Relaxed structures: Fm-3m Ag(111) on Fm-3m Ni(111)

3 cells of Ag(111) on 4 of Ni(111), with [11-2] along [10-1]; the film is strained by −1.9% and −1.9% in the plane and +1.7% along its normal. The learned potential PET-MAD placed the film on the substrate, for up to three pairs of terminations. DFT then relaxed up to 6 Å on each side of the interface, with the rest of the substrate held and the rest of the film rigid, and the same atoms of each slab alone.

The interface (Ag15Ni24), relaxed in r2SCAN+rVV10:
39
Lattice="4.9059 0 0 -2.4529 4.2486 0 0 0 35.84" pbc="T T F"
Ni 1.226 0.708 6.961
Ni 3.679 0.708 6.961
Ni 0 2.832 6.961
Ni 2.453 2.832 6.961
Ni 0 1.416 8.964
Ni 2.453 1.416 8.964
Ni -1.227 3.541 8.964
Ni 1.226 3.541 8.964
Ni 0 0 10.967
Ni 2.453 0 10.967
Ni -1.227 2.124 10.967
Ni 1.226 2.124 10.967
Ni 1.225 0.709 12.97
Ni 3.678 0.708 12.976
Ni 0 2.835 12.976
Ni 2.451 2.834 12.976
Ni 0.005 1.415 14.967
Ni 2.445 1.414 14.971
Ni 1.227 3.542 14.994
Ni -1.227 3.55 14.971
Ni 3.674 2.128 16.882
Ni 0.002 0.007 16.979
Ni 1.224 2.126 16.98
Ni 0.002 4.248 16.981
Ag 1.277 0.699 19.277
Ag 1.277 3.531 19.281
Ag -1.169 2.113 19.383
Ag 2.918 0.698 21.705
Ag 0.48 2.123 21.706
Ag -1.987 3.547 21.704
Ag -0.337 0.721 24.093
Ag 2.116 2.138 24.093
Ag -0.337 3.554 24.093
Ag 1.3 0.717 26.48
Ag -1.153 2.133 26.48
Ag 1.3 3.55 26.48
Ag 2.935 0.72 28.881
Ag 0.482 2.136 28.881
Ag -1.971 3.552 28.881

The strained slab of Fm-3m Ag(111) alone (Ag15), relaxed in r2SCAN+rVV10:
15
Lattice="4.9059 0 0 -2.4529 4.2486 0 0 0 23.04" pbc="T T F"
Ag 1.285 0.702 6.732
Ag -1.168 2.118 6.73
Ag 1.284 3.534 6.733
Ag 2.925 0.701 9.139
Ag 0.471 2.117 9.138
Ag -1.981 3.532 9.139
Ag -0.343 0.699 11.522
Ag 2.11 2.115 11.522
Ag -0.343 3.531 11.522
Ag 1.294 0.694 13.909
Ag -1.159 2.111 13.909
Ag 1.294 3.527 13.909
Ag 2.929 0.697 16.31
Ag 0.476 2.113 16.31
Ag -1.977 3.53 16.31
